Relaxed crystal structures

PmHCl2 (R3m), relaxed in optB86b-vdW:
{"group": "R3m", "cell": {"a": 3.864, "c": 19.401}, "sites": [["Pm", "3a", 0, 0, 0], ["H", "3a", 0, 0, 0.3334], ["Cl", "3a", 0, 0, 0.5752], ["Cl", "3a", 0, 0, 0.7582]]}

ZrPtSn (F-43m), relaxed in optB86b-vdW:
{"group": "F-43m", "cell": {"a": 6.371}, "sites": [["Zr", "4a", 0, 0, 0], ["Pt", "4c", 0.25, 0.25, 0.25], ["Sn", "4b", 0.5, 0.5, 0.5]]}

Sr2H2Te (I4/mmm), relaxed in optB86b-vdW:
{"group": "I4/mmm", "cell": {"a": 4.147, "c": 12.86}, "sites": [["Sr", "4e", 0, 0, 0.3541], ["H", "4d", 0, 0.5, 0.25], ["Te", "2a", 0, 0, 0]]}

Sr2H2Te (P-3m1), relaxed in optB86b-vdW:
{"group": "P-3m1", "cell": {"a": 4.427, "c": 7.33}, "sites": [["Sr", "2d", "1/3", "2/3", 0.275], ["H", "2d", "1/3", "2/3", 0.6141], ["Te", "1a", 0, 0, 0]]}

Zn5Se4S (R3m), relaxed in optB86b-vdW:
{"group": "R3m", "cell": {"a": 3.983, "c": 48.803}, "sites": [["Zn", "3a", 0, 0, 0], ["Zn", "3a", 0, 0, 0.1977], ["Zn", "3a", 0, 0, 0.3955], ["Zn", "3a", 0, 0, 0.5988], ["Zn", "3a", 0, 0, 0.7966], ["Se", "3a", 0, 0, 0.1473], ["Se", "3a", 0, 0, 0.5484], ["Se", "3a", 0, 0, 0.7463], ["Se", "3a", 0, 0, 0.9495], ["S", "3a", 0, 0, 0.3475]]}

Zn5Se4S (I-4), relaxed in optB86b-vdW:
{"group": "I-4", "cell": {"a": 8.897, "c": 5.632}, "sites": [["S", "2a", 0, 0, 0], ["Se", "8g", 0.3996, 0.2024, 0.0003], ["Zn", "8g", 0.1939, 0.0966, 0.2393], ["Zn", "2c", 0, 0.5, 0.25]]}

CaCu2S2 (P-3m1), relaxed in optB86b-vdW:
{"group": "P-3m1", "cell": {"a": 3.896, "c": 6.469}, "sites": [["Ca", "1a", 0, 0, 0], ["Cu", "2d", "1/3", "2/3", 0.3738], ["S", "2d", "1/3", "2/3", 0.7439]]}
